Relaxed structures from a DFT study of CH3CHC adsorbed on Si-terminated ZrSi2(021) (axes c < a < b)

They can include metastable forms and reference structures, such as a clean host or a free molecule. Learned potentials proposed many of the starting structures, and made any amorphous part.

A slab (C3H4Si36Zr18), relaxed in rev-vdW-DF2 with the first 30 atoms held:
61
Lattice="9.9472 0 0 -3.7619 9.2084 0 0 0 25" pbc="T T F"
Si 2.498 0.55 6
Si 4.559 3.619 6
Si 6.621 6.689 6
Si 7.399 1.712 6.352
Si -0.487 4.781 6.352
Si 1.575 7.851 6.352
Zr 9.669 0.187 7.045
Zr 1.783 3.256 7.045
Zr 3.845 6.326 7.045
Zr 4.782 1.242 7.301
Zr 6.844 4.311 7.301
Zr -1.041 7.381 7.301
Si -0.833 2.787 7.994
Si 1.229 5.856 7.994
Si 3.291 8.926 7.994
Si 2.007 0.879 8.345
Si 4.068 3.949 8.345
Si 6.13 7.018 8.345
Si 5.917 2.707 9.291
Si -1.969 5.777 9.291
Si 0.093 8.846 9.291
Si 8.756 0.8 9.642
Si 0.871 3.869 9.642
Si 2.932 6.939 9.642
Zr 3.141 2.345 10.335
Zr 5.202 5.414 10.335
Zr -2.683 8.484 10.335
Zr 6.14 0.33 10.591
Zr 8.202 3.4 10.591
Zr 0.316 6.469 10.591
Si 0.516 1.884 11.281
Si 2.579 4.955 11.279
Si 4.634 8.022 11.272
Si 5.397 3.049 11.649
Si -2.485 6.122 11.674
Si -0.416 9.194 11.653
Si 7.239 1.834 12.595
Si -0.66 4.898 12.615
Si 1.397 7.957 12.605
Si 2.275 2.944 12.947
Si 4.317 6.024 13.013
Si -3.595 9.075 12.995
Zr 4.564 1.396 13.619
Zr 6.574 4.454 13.623
Zr -1.276 7.559 13.642
Zr -0.333 2.533 13.914
Zr 1.65 5.51 13.908
Zr 3.71 8.645 13.878
Si 1.843 0.973 14.435
Si 3.908 4.061 14.483
Si 5.915 7.179 14.538
Si 7.044 1.993 14.929
Si 1.187 8.08 14.943
Si -1.063 5.144 15.028
C 0.485 4.223 15.451
C 0.773 3.251 16.379
H 1.821 2.927 16.462
H -1.159 3.08 17.35
C -0.115 2.77 17.49
H -0.077 1.675 17.595
H 0.25 3.194 18.443

A slab (C3H4Si36Zr18), relaxed in rev-vdW-DF2 with the first 30 atoms held:
61
Lattice="9.9472 0 0 -3.7619 9.2084 0 0 0 25" pbc="T T F"
Si 2.498 0.55 6
Si 4.559 3.619 6
Si 6.621 6.689 6
Si 7.399 1.712 6.352
Si -0.487 4.781 6.352
Si 1.575 7.851 6.352
Zr 9.669 0.187 7.045
Zr 1.783 3.256 7.045
Zr 3.845 6.326 7.045
Zr 4.782 1.242 7.301
Zr 6.844 4.311 7.301
Zr -1.041 7.381 7.301
Si -0.833 2.787 7.994
Si 1.229 5.856 7.994
Si 3.291 8.926 7.994
Si 2.007 0.879 8.345
Si 4.068 3.949 8.345
Si 6.13 7.018 8.345
Si 5.917 2.707 9.291
Si -1.969 5.777 9.291
Si 0.093 8.846 9.291
Si 8.756 0.8 9.642
Si 0.871 3.869 9.642
Si 2.932 6.939 9.642
Zr 3.141 2.345 10.335
Zr 5.202 5.414 10.335
Zr -2.683 8.484 10.335
Zr 6.14 0.33 10.591
Zr 8.202 3.4 10.591
Zr 0.316 6.469 10.591
Si 0.504 1.885 11.269
Si 2.58 4.949 11.295
Si 4.632 8.03 11.27
Si 5.435 3.034 11.637
Si -2.48 6.14 11.643
Si -0.436 9.181 11.639
Si 7.233 1.824 12.626
Si -0.664 4.905 12.583
Si 1.396 7.967 12.581
Si 2.221 2.91 13.001
Si 4.335 6.055 13.009
Si -3.575 9.095 12.995
Zr 4.543 1.375 13.614
Zr 6.632 4.484 13.622
Zr -1.284 7.548 13.649
Zr 1.632 5.585 13.816
Zr -0.398 2.515 13.862
Zr 3.71 8.627 13.863
Si 3.917 4.047 14.435
Si 1.784 0.989 14.532
Si 5.955 7.203 14.519
Si -0.864 5.05 14.928
Si 1.188 8.099 14.926
Si 6.954 2.013 15.024
C 5.377 3.034 15.179
C 4.497 3.58 16.255
H 3.81 2.852 16.714
H 5.595 5.398 16.723
C 5.003 4.619 17.228
H 4.173 5.109 17.76
H 5.653 4.139 17.981

A slab (C3H4Si36Zr18), relaxed in rev-vdW-DF2 with the first 30 atoms held:
61
Lattice="9.9472 0 0 -3.7619 9.2084 0 0 0 25" pbc="T T F"
Si 2.498 0.55 6
Si 4.559 3.619 6
Si 6.621 6.689 6
Si 7.399 1.712 6.352
Si -0.487 4.781 6.352
Si 1.575 7.851 6.352
Zr 9.669 0.187 7.045
Zr 1.783 3.256 7.045
Zr 3.845 6.326 7.045
Zr 4.782 1.242 7.301
Zr 6.844 4.311 7.301
Zr -1.041 7.381 7.301
Si -0.833 2.787 7.994
Si 1.229 5.856 7.994
Si 3.291 8.926 7.994
Si 2.007 0.879 8.345
Si 4.068 3.949 8.345
Si 6.13 7.018 8.345
Si 5.917 2.707 9.291
Si -1.969 5.777 9.291
Si 0.093 8.846 9.291
Si 8.756 0.8 9.642
Si 0.871 3.869 9.642
Si 2.932 6.939 9.642
Zr 3.141 2.345 10.335
Zr 5.202 5.414 10.335
Zr -2.683 8.484 10.335
Zr 6.14 0.33 10.591
Zr 8.202 3.4 10.591
Zr 0.316 6.469 10.591
Si 0.514 1.883 11.286
Si 2.573 4.952 11.27
Si 4.639 8.022 11.284
Si -0.424 9.185 11.649
Si 5.401 3.053 11.669
Si -2.477 6.125 11.651
Si 7.235 1.825 12.605
Si -0.663 4.885 12.606
Si 1.417 7.972 12.598
Si 2.254 2.965 13.001
Si 4.292 6.007 12.99
Si -3.559 9.079 12.964
Zr 4.512 1.386 13.616
Zr 6.611 4.493 13.63
Zr -1.259 7.532 13.618
Zr -0.408 2.44 13.943
Zr 1.65 5.576 13.88
Zr 3.777 8.665 13.923
Si 5.957 7.101 14.436
Si 1.858 1.004 14.458
Si 3.852 4.104 14.534
Si -0.875 5.021 14.944
Si 1.218 8.13 14.937
Si 6.813 2.082 14.98
C 8.353 1.19 15.508
C 8.426 0.249 16.509
H 0.63 0.057 16.69
H 3.732 9.105 16.985
C 5.898 9.046 17.253
H 5.879 7.984 17.538
H 9.697 0.425 18.191

A slab (C3H4Si36Zr18), relaxed in rev-vdW-DF2 with the first 30 atoms held:
61
Lattice="9.9472 0 0 -3.7619 9.2084 0 0 0 25" pbc="T T F"
Si 2.498 0.55 6
Si 4.559 3.619 6
Si 6.621 6.689 6
Si 7.399 1.712 6.352
Si -0.487 4.781 6.352
Si 1.575 7.851 6.352
Zr 9.669 0.187 7.045
Zr 1.783 3.256 7.045
Zr 3.845 6.326 7.045
Zr 4.782 1.242 7.301
Zr 6.844 4.311 7.301
Zr -1.041 7.381 7.301
Si -0.833 2.787 7.994
Si 1.229 5.856 7.994
Si 3.291 8.926 7.994
Si 2.007 0.879 8.345
Si 4.068 3.949 8.345
Si 6.13 7.018 8.345
Si 5.917 2.707 9.291
Si -1.969 5.777 9.291
Si 0.093 8.846 9.291
Si 8.756 0.8 9.642
Si 0.871 3.869 9.642
Si 2.932 6.939 9.642
Zr 3.141 2.345 10.335
Zr 5.202 5.414 10.335
Zr -2.683 8.484 10.335
Zr 6.14 0.33 10.591
Zr 8.202 3.4 10.591
Zr 0.316 6.469 10.591
Si 0.516 1.889 11.281
Si 2.57 4.947 11.281
Si 4.632 8.025 11.275
Si -2.458 6.105 11.64
Si 5.396 3.051 11.655
Si -0.422 9.199 11.655
Si 7.227 1.826 12.595
Si -0.647 4.889 12.598
Si 1.405 7.967 12.595
Si 2.275 2.926 13.009
Si 4.315 6 12.989
Si -3.561 9.084 12.989
Zr 4.57 1.385 13.637
Zr 6.624 4.439 13.612
Zr -1.243 7.536 13.612
Zr -0.383 2.491 13.869
Zr 1.673 5.552 13.869
Zr 3.735 8.627 13.976
Si 1.827 1.001 14.536
Si 3.888 4.069 14.536
Si 6.053 7.07 14.461
Si 7.022 1.988 14.927
Si -0.871 5.04 14.936
Si 1.177 8.095 14.927
C 4.95 7.809 15.727
C 4.944 7.806 17.073
H 3.167 9.002 17.339
H 5.733 7.272 17.627
C 3.929 8.483 17.936
H 8.178 0.006 18.605
H 3.428 7.749 18.591

A slab (C3H4Si36Zr18), relaxed in rev-vdW-DF2 with the first 30 atoms held:
61
Lattice="9.9472 0 0 -3.7619 9.2084 0 0 0 25" pbc="T T F"
Si 2.498 0.55 6
Si 4.559 3.619 6
Si 6.621 6.689 6
Si 7.399 1.712 6.352
Si -0.487 4.781 6.352
Si 1.575 7.851 6.352
Zr 9.669 0.187 7.045
Zr 1.783 3.256 7.045
Zr 3.845 6.326 7.045
Zr 4.782 1.242 7.301
Zr 6.844 4.311 7.301
Zr -1.041 7.381 7.301
Si -0.833 2.787 7.994
Si 1.229 5.856 7.994
Si 3.291 8.926 7.994
Si 2.007 0.879 8.345
Si 4.068 3.949 8.345
Si 6.13 7.018 8.345
Si 5.917 2.707 9.291
Si -1.969 5.777 9.291
Si 0.093 8.846 9.291
Si 8.756 0.8 9.642
Si 0.871 3.869 9.642
Si 2.932 6.939 9.642
Zr 3.141 2.345 10.335
Zr 5.202 5.414 10.335
Zr -2.683 8.484 10.335
Zr 6.14 0.33 10.591
Zr 8.202 3.4 10.591
Zr 0.316 6.469 10.591
Si 0.523 1.877 11.307
Si 2.571 4.947 11.282
Si 4.641 8.029 11.283
Si -2.484 6.118 11.648
Si 5.403 3.055 11.653
Si -0.406 9.183 11.659
Si 7.23 1.829 12.595
Si -0.659 4.893 12.598
Si 1.417 7.957 12.59
Si 2.258 2.937 13
Si 4.303 6.019 12.985
Si -3.567 9.079 12.996
Zr 6.609 4.47 13.637
Zr -1.279 7.544 13.65
Zr 4.541 1.401 13.657
Zr -0.404 2.5 13.891
Zr 1.651 5.585 13.875
Zr 3.699 8.64 13.877
Si 3.891 4.122 14.505
Si 5.904 7.123 14.504
Si 1.791 1.024 14.634
Si 7.021 1.972 14.937
Si -0.867 5.043 14.942
Si 1.179 8.116 15.13
C 3.259 0.012 15.186
C 0.034 8.836 16.538
H 4.931 1.428 16.977
H -0.533 8.04 17.046
C 4.263 0.712 17.483
H 3.396 1.282 17.863
H 4.799 0.288 18.345
